Relaxed structures from a DFT study of a vacancy of Se in free-standing monolayer InSe

They can include metastable forms and reference structures, such as a clean host or a free molecule. Learned potentials proposed many of the starting structures, and made any amorphous part.

A slab (In128Se127), relaxed in r2SCAN+rVV10:
255
Lattice="32.0571 0 0 -16.0285 27.7622 0 0 0 21" pbc="T T F"
Se -0.001 2.313 7.648
Se 4.012 2.307 7.884
Se 28.045 2.307 7.884
Se -2.001 5.791 7.884
Se 2 5.791 7.884
Se 6.018 5.788 7.938
Se 26.039 5.788 7.938
Se 0 9.28 7.913
Se 16.028 23.127 7.938
Se -14.017 26.605 7.884
Se -9.995 26.592 7.913
Se 9.995 26.592 7.914
Se 14.017 26.605 7.884
Se 8.014 2.314 7.962
Se 12.021 2.316 7.997
Se 16.029 2.317 8.009
Se 20.036 2.316 7.998
Se 24.043 2.314 7.963
Se 10.02 5.785 7.992
Se 14.026 5.785 8.012
Se 18.031 5.785 8.012
Se 22.036 5.785 7.993
Se -4.008 9.253 7.963
Se 4.008 9.253 7.963
Se 8.017 9.256 7.992
Se 12.023 9.255 8.013
Se 16.029 9.255 8.02
Se 20.034 9.255 8.014
Se 24.04 9.256 7.993
Se -6.013 12.723 7.998
Se -2.007 12.735 7.975
Se 2.006 12.735 7.975
Se 6.013 12.723 7.998
Se 10.02 12.724 8.012
Se 14.025 12.724 8.021
Se 18.032 12.724 8.021
Se 22.037 12.724 8.012
Se -8.017 16.193 8.009
Se -4.009 16.197 7.997
Se 0 16.2 7.993
Se 4.009 16.197 7.997
Se 8.017 16.193 8.009
Se 12.022 16.193 8.012
Se 16.028 16.193 8.014
Se 20.035 16.193 8.012
Se -10.021 19.664 7.998
Se -6.01 19.662 7.997
Se -2.003 19.665 8
Se 2.003 19.665 8
Se 6.01 19.662 7.997
Se 10.021 19.664 7.998
Se 14.024 19.662 7.993
Se 18.032 19.662 7.993
Se -12.023 23.135 7.963
Se -8.007 23.127 7.975
Se -4.003 23.133 7.993
Se 0 23.135 8
Se 4.003 23.133 7.994
Se 8.007 23.127 7.975
Se 12.022 23.135 7.963
Se -6 26.603 7.975
Se -2 26.606 7.997
Se 2 26.606 7.997
Se 6 26.603 7.975
In 0 0.085 9.075
In -1.931 3.428 9.074
In 1.929 3.427 9.072
In 5.984 3.468 9.2
In 26.073 3.468 9.2
In -3.992 6.918 9.2
In 3.992 6.918 9.2
In 0 6.952 9.16
In -1.995 10.409 9.226
In 1.995 10.409 9.226
In -14.037 24.317 9.2
In -10.016 24.3 9.226
In 10.016 24.3 9.226
In 14.037 24.317 9.201
In -12.011 27.756 9.16
In -8.02 27.756 9.226
In 8.02 27.756 9.226
In 12.011 27.756 9.16
In 12.02 -0.001 9.265
In 16.029 -0.001 9.277
In 20.037 -0.001 9.266
In 10.006 3.467 9.261
In 14.021 3.469 9.282
In 18.036 3.47 9.283
In 22.051 3.467 9.261
In 8.003 6.934 9.251
In 12.017 6.938 9.281
In 16.029 6.939 9.291
In 20.04 6.938 9.283
In 24.054 6.934 9.252
In -6.002 10.402 9.261
In 6.002 10.402 9.261
In 10.013 10.408 9.283
In 14.024 10.41 9.294
In 18.033 10.41 9.294
In 22.043 10.408 9.283
In -8.012 13.878 9.283
In -4.006 13.88 9.265
In 0 13.88 9.256
In 4.006 13.88 9.266
In 8.012 13.878 9.283
In 12.02 13.882 9.292
In 16.029 13.883 9.295
In 20.037 13.882 9.292
In -10.019 17.355 9.283
In -6.01 17.352 9.277
In -2.004 17.351 9.273
In 2.004 17.351 9.273
In 6.01 17.352 9.278
In 10.019 17.355 9.283
In 14.025 17.357 9.282
In 18.032 17.357 9.282
In -12.025 20.834 9.261
In -8.014 20.823 9.266
In -4.008 20.821 9.273
In 0 20.822 9.276
In 4.008 20.821 9.273
In 8.014 20.823 9.266
In 12.025 20.834 9.261
In 16.028 20.835 9.252
In -6.011 24.292 9.256
In -2.004 24.293 9.273
In 2.004 24.293 9.273
In 6.011 24.292 9.257
In 3.991 0.009 11.942
In 28.067 0.01 11.941
In 0 0.395 11.88
In -1.663 3.273 11.879
In 1.665 3.274 11.878
In 0 6.921 11.941
In 7.984 0.002 12.011
In 12.008 0.001 12.05
In 24.073 0.002 12.011
In 5.905 3.466 11.984
In 9.97 3.464 12.046
In 22.088 3.464 12.046
In 26.153 3.466 11.984
In -3.95 6.85 11.984
In 3.951 6.85 11.984
In 7.982 6.922 12.038
In 24.075 6.922 12.038
In -5.981 10.372 12.046
In -1.99 10.383 12.011
In 1.99 10.383 12.011
In 5.981 10.372 12.046
In -4.001 13.868 12.05
In 0 13.866 12.042
In -12.04 20.867 12.046
In 12.04 20.867 12.047
In 16.029 20.859 12.038
In -10.035 24.317 12.011
In -6.024 24.299 12.042
In 6.024 24.299 12.042
In 10.035 24.317 12.012
In -14.075 24.387 11.984
In 14.075 24.387 11.984
In 16.029 0 12.062
In 20.049 0.001 12.05
In 14.011 3.467 12.068
In 18.046 3.467 12.068
In 12.006 6.933 12.067
In 16.028 6.935 12.077
In 20.051 6.932 12.068
In 10.003 10.402 12.068
In 14.02 10.408 12.079
In 18.037 10.408 12.08
In 22.054 10.402 12.068
In -8.004 13.871 12.068
In 4.001 13.868 12.05
In 8.004 13.871 12.068
In 12.017 13.884 12.077
In 16.029 13.887 12.08
In 20.04 13.884 12.077
In -2.004 17.346 12.058
In 2.004 17.346 12.058
In -10.022 17.365 12.068
In -6.011 17.351 12.062
In 6.011 17.351 12.062
In 10.022 17.365 12.069
In 14.026 17.369 12.068
In 18.031 17.369 12.067
In -8.022 20.833 12.05
In -4.012 20.824 12.058
In 0 20.822 12.061
In 4.012 20.824 12.058
In 8.022 20.833 12.051
In -2.008 24.295 12.058
In 2.008 24.295 12.058
Se 3.814 2.329 13.17
Se 28.244 2.329 13.17
Se -1.92 5.607 13.17
Se 1.92 5.608 13.17
Se -14.136 26.767 13.17
Se 14.136 26.767 13.17
Se 7.921 2.318 13.275
Se 11.985 2.315 13.323
Se 16.028 2.315 13.336
Se 20.072 2.315 13.324
Se 24.137 2.318 13.276
Se 5.962 5.756 13.29
Se 9.986 5.775 13.323
Se 14.015 5.78 13.344
Se 18.042 5.78 13.344
Se 22.071 5.775 13.324
Se 26.095 5.755 13.29
Se -3.964 9.17 13.275
Se 0 9.198 13.28
Se 3.964 9.171 13.275
Se 7.991 9.231 13.323
Se 12.009 9.247 13.344
Se 20.048 9.247 13.344
Se 24.067 9.231 13.324
Se -5.994 12.691 13.324
Se -1.999 12.689 13.308
Se 1.999 12.689 13.308
Se 5.994 12.691 13.324
Se 10.01 12.717 13.344
Se 22.047 12.717 13.344
Se -8.015 16.194 13.336
Se -4.007 16.182 13.331
Se 0 16.178 13.326
Se 4.007 16.182 13.331
Se 8.015 16.194 13.336
Se 12.024 16.205 13.344
Se 16.029 16.209 13.345
Se 20.034 16.205 13.344
Se -10.038 19.696 13.324
Se -6.021 19.671 13.331
Se -2.007 19.663 13.332
Se 2.007 19.663 13.332
Se 6.021 19.671 13.331
Se 10.038 19.696 13.324
Se 14.033 19.697 13.324
Se 18.024 19.697 13.324
Se -4.021 23.143 13.325
Se 0 23.139 13.332
Se 4.021 23.143 13.326
Se -12.072 23.215 13.275
Se -8.042 23.157 13.308
Se 8.042 23.157 13.308
Se 12.072 23.215 13.276
Se 16.029 23.192 13.29
Se -10.066 26.633 13.28
Se -6.043 26.619 13.308
Se -2.014 26.611 13.331
Se 2.014 26.611 13.331
Se 6.043 26.619 13.308
Se 10.066 26.633 13.28
Se 16.028 9.251 13.351
Se 14.022 12.726 13.351
Se 18.035 12.726 13.352

A slab (In72Se71, charge -1, net moment 1 μB), relaxed in rev-vdW-DF2:
143
Lattice="24.2958 0 0 -12.1479 21.0408 0 0 0 21" pbc="T T F"
Se 0 2.38 7.696
Se 4.082 2.315 7.812
Se 20.215 2.315 7.815
Se -2.035 5.871 7.785
Se 2.035 5.871 7.783
Se 8.115 2.331 7.882
Se 12.148 2.332 7.888
Se 16.182 2.331 7.883
Se 6.086 5.848 7.868
Se 18.21 5.848 7.87
Se 10.129 5.852 7.895
Se 14.167 5.852 7.896
Se -4.063 9.354 7.892
Se 0 9.361 7.854
Se 4.063 9.354 7.89
Se 8.107 9.366 7.906
Se 12.148 9.369 7.915
Se 16.189 9.366 7.908
Se -6.088 12.868 7.92
Se -2.029 12.854 7.894
Se 2.029 12.854 7.894
Se 6.088 12.868 7.919
Se 10.129 12.881 7.926
Se 14.167 12.881 7.927
Se -8.115 16.387 7.925
Se -4.05 16.356 7.902
Se 0 16.353 7.902
Se 4.05 16.356 7.901
Se 8.115 16.388 7.925
Se 12.148 16.397 7.918
Se -10.134 19.913 7.897
Se -6.065 19.863 7.883
Se -2.02 19.86 7.897
Se 2.02 19.86 7.897
Se 6.065 19.864 7.884
Se 10.134 19.913 7.897
In -2.006 3.501 9.098
In 2.007 3.501 9.095
In 6.056 3.494 9.138
In 18.241 3.494 9.141
In -4.024 6.985 9.143
In 0 6.987 9.095
In 4.025 6.985 9.141
In 4.054 0.02 9.171
In 20.242 0.02 9.172
In 0 0.143 9.189
In 10.125 3.505 9.176
In 14.172 3.505 9.177
In 8.093 7.014 9.176
In 12.148 7.022 9.19
In 16.203 7.014 9.178
In -6.072 10.521 9.198
In -2.019 10.503 9.167
In 2.019 10.503 9.166
In 6.072 10.521 9.196
In 10.123 10.539 9.204
In 14.173 10.539 9.205
In -4.047 14.022 9.194
In 0 14.012 9.185
In 4.047 14.022 9.194
In -8.103 14.055 9.214
In 8.104 14.055 9.213
In 12.148 14.071 9.213
In -6.071 17.543 9.19
In -2.026 17.525 9.189
In 2.026 17.525 9.189
In 6.071 17.543 9.19
In -10.136 17.602 9.206
In 10.136 17.602 9.206
In -4.053 21.035 9.176
In 0 21.037 9.183
In 4.053 21.035 9.176
In 6.066 3.493 11.945
In 18.231 3.493 11.947
In 0 6.895 11.904
In 3.991 6.902 11.949
In 4.055 0.011 11.984
In 20.241 0.011 11.985
In 0.001 0.658 11.995
In 1.859 3.165 11.953
In 22.439 3.165 11.956
In 10.126 3.503 11.981
In 14.17 3.503 11.982
In 20.305 6.901 11.952
In 8.088 7.012 11.982
In 12.148 7.021 11.996
In 16.208 7.012 11.984
In -6.055 10.495 12.004
In -2.011 10.462 11.973
In 2.011 10.462 11.972
In 6.056 10.495 12.003
In 10.12 10.542 12.011
In 14.176 10.542 12.011
In -4.041 14.005 12
In 0 13.992 11.992
In 4.041 14.005 11.999
In -8.107 14.068 12.021
In 8.107 14.068 12.02
In 12.148 14.087 12.02
In -6.071 17.536 11.996
In -2.026 17.517 11.996
In 2.026 17.517 11.996
In 6.071 17.536 11.996
In -10.167 17.679 12.014
In 10.167 17.679 12.013
In -4.053 21.034 11.983
In 0 21.033 11.989
In 4.053 21.034 11.984
Se -1.971 5.635 13.164
Se 1.972 5.635 13.162
Se 6.065 5.827 13.247
Se 18.231 5.827 13.249
Se 0 9.241 13.23
Se -4.026 9.27 13.246
Se 4.027 9.27 13.245
Se -10.224 20.062 13.215
Se 10.225 20.062 13.214
Se 4.091 2.333 13.268
Se 8.103 2.337 13.256
Se 12.148 2.333 13.276
Se 16.193 2.337 13.257
Se 20.206 2.333 13.27
Se 10.119 5.845 13.271
Se 14.176 5.845 13.272
Se 8.098 9.347 13.285
Se 16.198 9.348 13.286
Se 12.148 9.36 13.29
Se -2.02 12.806 13.273
Se 2.02 12.806 13.272
Se -6.076 12.851 13.284
Se 6.076 12.85 13.283
Se 10.129 12.883 13.3
Se 14.166 12.883 13.301
Se -4.048 16.345 13.285
Se 0 16.337 13.278
Se 4.048 16.345 13.285
Se -8.131 16.429 13.277
Se 8.131 16.428 13.276
Se 12.148 16.429 13.304
Se -6.068 19.866 13.28
Se -2.024 19.86 13.275
Se 2.024 19.86 13.275
Se 6.068 19.865 13.281

A slab (In128Se127, charge -1, net moment 1 μB), relaxed in r2SCAN+rVV10:
255
Lattice="32.0571 0 0 -16.0285 27.7622 0 0 0 21" pbc="T T F"
Se 0.001 2.36 7.726
Se 4.036 2.295 7.824
Se 28.023 2.296 7.826
Se -2.013 5.799 7.795
Se 2.013 5.8 7.795
Se 8.034 2.307 7.887
Se 12.032 2.309 7.901
Se 16.029 2.311 7.908
Se 20.025 2.309 7.901
Se 24.024 2.306 7.888
Se 6.022 5.784 7.875
Se 10.027 5.788 7.901
Se 14.028 5.79 7.912
Se 18.029 5.79 7.912
Se 22.03 5.788 7.902
Se 26.035 5.784 7.875
Se -4.017 9.248 7.901
Se 4.017 9.248 7.901
Se 0 9.258 7.865
Se 8.021 9.262 7.911
Se 12.025 9.266 7.922
Se 16.029 9.267 7.925
Se 20.032 9.266 7.921
Se 24.036 9.261 7.912
Se -6.017 12.722 7.927
Se -2.007 12.718 7.91
Se 2.007 12.718 7.911
Se 6.017 12.722 7.927
Se 10.023 12.735 7.932
Se 14.027 12.74 7.936
Se 18.03 12.74 7.937
Se 22.034 12.735 7.933
Se -8.022 16.199 7.939
Se -4.011 16.187 7.928
Se 0 16.184 7.924
Se 4.011 16.187 7.928
Se 8.022 16.199 7.939
Se 12.026 16.21 7.942
Se 16.028 16.213 7.941
Se 20.03 16.21 7.942
Se -10.03 19.679 7.942
Se -6.014 19.658 7.93
Se -2.004 19.653 7.926
Se 2.004 19.653 7.926
Se 6.014 19.658 7.93
Se 10.03 19.679 7.942
Se 14.031 19.689 7.947
Se 18.026 19.689 7.947
Se -8.014 23.129 7.917
Se -4.006 23.123 7.92
Se 0 23.123 7.92
Se 4.006 23.123 7.92
Se 8.014 23.129 7.917
Se -12.04 23.162 7.938
Se 12.04 23.163 7.938
Se 16.028 23.17 7.928
Se -10.01 26.6 7.892
Se -6.002 26.595 7.908
Se -2 26.596 7.911
Se 2.001 26.596 7.912
Se 6.002 26.595 7.908
Se 10.01 26.6 7.892
Se -14.042 26.65 7.905
Se 14.042 26.651 7.907
In -1.989 3.464 9.099
In 1.992 3.466 9.098
In 5.994 3.455 9.133
In 26.063 3.456 9.134
In -3.981 6.903 9.14
In 0 6.906 9.093
In 3.981 6.903 9.139
In 4.006 0.021 9.167
In 12.022 -0.003 9.181
In 20.035 -0.002 9.181
In 28.05 0.02 9.167
In 0.001 0.139 9.2
In 10.019 3.468 9.17
In 14.025 3.471 9.182
In 18.032 3.47 9.181
In 22.038 3.467 9.17
In 8.007 6.934 9.169
In 12.02 6.943 9.186
In 16.028 6.946 9.19
In 20.037 6.944 9.186
In 24.05 6.934 9.169
In -6.005 10.397 9.192
In -1.997 10.386 9.166
In 1.997 10.386 9.165
In 6.005 10.397 9.192
In 10.015 10.414 9.197
In 14.024 10.421 9.202
In 18.033 10.421 9.202
In 22.042 10.414 9.197
In -8.013 13.881 9.208
In -4.004 13.867 9.197
In 0 13.862 9.189
In 4.004 13.867 9.197
In 8.013 13.881 9.208
In 12.021 13.896 9.212
In 16.028 13.9 9.213
In 20.035 13.895 9.212
In -6.01 17.347 9.208
In -2.003 17.338 9.2
In 2.003 17.338 9.201
In 6.01 17.347 9.208
In -10.022 17.367 9.216
In 10.022 17.368 9.216
In 14.027 17.378 9.217
In 18.029 17.378 9.217
In -8.016 20.827 9.204
In -4.008 20.814 9.2
In 0 20.811 9.198
In 4.008 20.814 9.2
In 8.016 20.827 9.204
In -12.03 20.859 9.218
In 12.03 20.86 9.218
In 16.029 20.875 9.216
In -10.018 24.308 9.189
In -6.014 24.287 9.19
In -2.004 24.285 9.191
In 2.004 24.285 9.191
In 6.014 24.287 9.19
In 10.018 24.308 9.19
In -14.041 24.367 9.206
In 14.041 24.367 9.206
In -8.02 27.759 9.171
In 0 27.759 9.184
In 8.02 27.759 9.171
In 1.847 3.134 11.916
In 30.211 3.133 11.918
In 6.002 3.455 11.917
In 26.055 3.455 11.918
In 0 6.812 11.879
In 3.943 6.812 11.926
In 28.114 6.811 11.926
In -1.988 10.341 11.95
In 1.988 10.341 11.95
In 4.002 0.014 11.958
In 8.005 -0.001 11.957
In 12.02 -0.002 11.966
In 20.037 -0.002 11.966
In 24.052 -0.002 11.957
In 28.055 0.014 11.958
In 0 0.695 11.968
In 10.02 3.465 11.954
In 14.025 3.469 11.966
In 18.032 3.469 11.966
In 22.038 3.465 11.954
In 7.999 6.929 11.953
In 12.015 6.94 11.97
In 16.029 6.943 11.975
In 20.042 6.941 11.97
In 24.059 6.929 11.953
In -5.983 10.362 11.977
In 5.983 10.362 11.977
In 10.008 10.408 11.982
In 14.023 10.418 11.986
In 18.035 10.417 11.987
In 22.049 10.408 11.982
In -3.995 13.847 11.982
In 0 13.839 11.974
In 3.995 13.847 11.982
In -8.003 13.869 11.993
In 8.004 13.869 11.993
In 12.018 13.894 11.997
In 16.029 13.899 11.998
In 20.039 13.894 11.997
In -6.005 17.34 11.992
In -2.001 17.329 11.985
In 2.001 17.329 11.985
In 6.006 17.34 11.992
In -10.021 17.371 12.001
In 10.021 17.371 12.001
In 14.027 17.383 12.001
In 18.03 17.383 12.001
In -8.015 20.827 11.988
In -4.007 20.812 11.985
In 0 20.808 11.983
In 4.007 20.812 11.985
In 8.016 20.827 11.989
In -12.04 20.886 12.003
In 12.04 20.886 12.003
In 16.029 20.898 12.002
In -10.023 24.309 11.973
In -6.015 24.289 11.975
In -2.004 24.285 11.976
In 2.005 24.285 11.976
In 6.016 24.289 11.975
In 10.023 24.309 11.974
In -14.077 24.455 11.992
In 14.077 24.455 11.992
In 0 27.759 11.969
Se -1.947 5.562 13.129
Se 1.947 5.562 13.128
Se 4.044 2.316 13.223
Se 8.02 2.316 13.217
Se 12.026 2.312 13.239
Se 16.029 2.312 13.242
Se 20.032 2.312 13.239
Se 24.037 2.316 13.218
Se 28.013 2.316 13.223
Se 6.001 5.761 13.21
Se 10.011 5.78 13.232
Se 14.023 5.783 13.244
Se 18.034 5.783 13.243
Se 22.046 5.78 13.232
Se 26.056 5.762 13.211
Se 0 9.135 13.194
Se -3.978 9.155 13.208
Se 3.978 9.155 13.208
Se 8.009 9.237 13.246
Se 24.048 9.237 13.246
Se -1.997 12.663 13.239
Se 1.997 12.663 13.238
Se -12.061 23.219 13.243
Se 12.062 23.219 13.243
Se -10.016 26.612 13.243
Se -6.011 26.606 13.238
Se -2.003 26.602 13.244
Se 2.003 26.602 13.244
Se 6.011 26.606 13.238
Se 10.016 26.612 13.244
Se -14.134 26.807 13.177
Se 14.134 26.807 13.177
Se 12.018 9.253 13.252
Se 16.029 9.256 13.256
Se 20.039 9.253 13.253
Se -5.999 12.688 13.252
Se 5.999 12.688 13.252
Se 10.016 12.721 13.265
Se 14.025 12.731 13.266
Se 18.033 12.731 13.266
Se 22.041 12.722 13.265
Se -8.015 16.19 13.265
Se -4.002 16.167 13.258
Se 0 16.159 13.253
Se 4.003 16.167 13.258
Se 8.015 16.19 13.265
Se 12.025 16.209 13.273
Se 16.029 16.213 13.274
Se 20.032 16.209 13.273
Se -2.002 19.648 13.258
Se 2.003 19.648 13.258
Se -10.031 19.693 13.264
Se -6.01 19.657 13.262
Se 6.011 19.657 13.262
Se 10.031 19.693 13.264
Se 14.034 19.701 13.269
Se 18.024 19.701 13.269
Se -8.017 23.14 13.256
Se -4.007 23.129 13.252
Se 0 23.126 13.251
Se 4.007 23.129 13.252
Se 8.018 23.14 13.256
Se 16.029 23.209 13.273

A slab (In72Se71, charge -2), relaxed in rev-vdW-DF2:
143
Lattice="24.2958 0 0 -12.1479 21.0408 0 0 0 21" pbc="T T F"
Se -2.044 5.896 7.679
Se 2.045 5.898 7.678
Se 4.085 2.305 7.758
Se 8.119 2.328 7.832
Se 12.149 2.328 7.822
Se 16.178 2.328 7.832
Se 20.214 2.306 7.759
Se 0.002 2.458 7.78
Se 6.085 5.846 7.822
Se 18.212 5.846 7.822
Se 10.13 5.858 7.833
Se 14.167 5.858 7.833
Se -4.073 9.365 7.841
Se 0 9.362 7.812
Se 4.074 9.365 7.841
Se -2.031 12.858 7.847
Se 2.032 12.858 7.848
Se 8.11 9.376 7.855
Se 12.148 9.382 7.862
Se 16.186 9.376 7.855
Se -6.096 12.881 7.881
Se 6.097 12.882 7.881
Se 10.133 12.899 7.893
Se 14.164 12.899 7.893
Se -8.13 16.408 7.908
Se -4.057 16.36 7.865
Se 0.001 16.353 7.859
Se 4.058 16.36 7.866
Se 8.131 16.408 7.908
Se 12.148 16.426 7.916
Se -10.153 19.944 7.922
Se -6.083 19.872 7.875
Se -2.023 19.858 7.853
Se 2.024 19.858 7.853
Se 6.085 19.872 7.874
Se 10.153 19.944 7.921
In 0 6.95 9.012
In 8.091 -0.001 9.138
In 12.149 -0.002 9.129
In 16.206 -0.001 9.137
In 6.038 3.48 9.084
In 10.128 3.507 9.112
In 14.169 3.507 9.112
In 18.259 3.48 9.085
In -4 6.979 9.08
In 4.001 6.979 9.08
In 8.088 7.015 9.118
In 12.148 7.027 9.127
In 16.208 7.015 9.118
In -6.073 10.528 9.15
In -2.022 10.499 9.116
In 2.022 10.498 9.116
In 0 14.008 9.138
In -2.027 17.525 9.145
In 2.028 17.525 9.145
In 4.039 0.057 9.18
In 20.257 0.057 9.181
In 0 0.219 9.247
In 2.071 3.571 9.167
In 22.229 3.57 9.168
In 6.074 10.528 9.15
In 10.123 10.549 9.156
In 14.174 10.549 9.156
In -4.047 14.024 9.152
In 4.048 14.024 9.152
In -8.106 14.072 9.183
In 8.107 14.073 9.183
In 12.148 14.094 9.186
In -6.076 17.55 9.167
In -10.139 17.635 9.218
In 6.078 17.551 9.166
In 10.14 17.635 9.218
In 0 6.822 11.832
In 6.091 3.48 11.892
In 10.141 3.504 11.915
In 14.155 3.504 11.915
In 18.205 3.48 11.893
In -3.97 6.876 11.891
In 3.97 6.876 11.892
In 8.087 7.015 11.922
In 12.148 7.028 11.933
In 16.209 7.014 11.922
In -2.009 10.439 11.92
In 2.01 10.439 11.92
In 0 13.978 11.945
In -4.049 21.034 11.945
In 0 21.032 11.936
In 4.05 21.034 11.945
In 4.047 0.021 12.004
In 20.251 0.023 12.004
In 0.002 0.785 12.038
In 1.923 3.061 12.033
In 22.371 3.057 12.035
In -6.051 10.49 11.955
In 6.052 10.49 11.956
In 10.119 10.548 11.962
In 14.177 10.548 11.962
In -4.035 13.993 11.959
In 4.036 13.994 11.959
In -8.103 14.071 11.99
In 8.104 14.072 11.99
In 12.148 14.101 11.992
In -6.066 17.529 11.971
In -2.024 17.51 11.952
In 2.025 17.51 11.952
In 6.068 17.529 11.971
In -10.16 17.705 12.028
In 10.161 17.706 12.028
Se -1.982 5.626 13.135
Se 1.982 5.627 13.137
Se 0 9.2 13.15
Se 8.145 2.341 13.205
Se 12.148 2.332 13.222
Se 16.15 2.341 13.205
Se 6.072 5.829 13.179
Se 10.124 5.848 13.206
Se 14.172 5.848 13.206
Se 18.224 5.829 13.18
Se -4.031 9.259 13.19
Se 4.031 9.259 13.19
Se 8.102 9.347 13.234
Se 16.195 9.347 13.233
Se 12.148 9.362 13.236
Se -6.071 12.842 13.243
Se -2.015 12.786 13.225
Se 2.016 12.786 13.225
Se 6.072 12.842 13.243
Se -4.035 16.33 13.249
Se 0.001 16.323 13.231
Se 4.036 16.33 13.248
Se -2.014 19.853 13.227
Se 2.015 19.853 13.227
Se -10.211 20.051 13.246
Se 10.211 20.051 13.247
Se 4.227 2.318 13.318
Se 20.067 2.318 13.322
Se 10.129 12.88 13.263
Se 14.168 12.88 13.263
Se -8.117 16.415 13.261
Se 8.118 16.416 13.261
Se 12.148 16.423 13.294
Se -6.043 19.851 13.253
Se 6.044 19.852 13.252
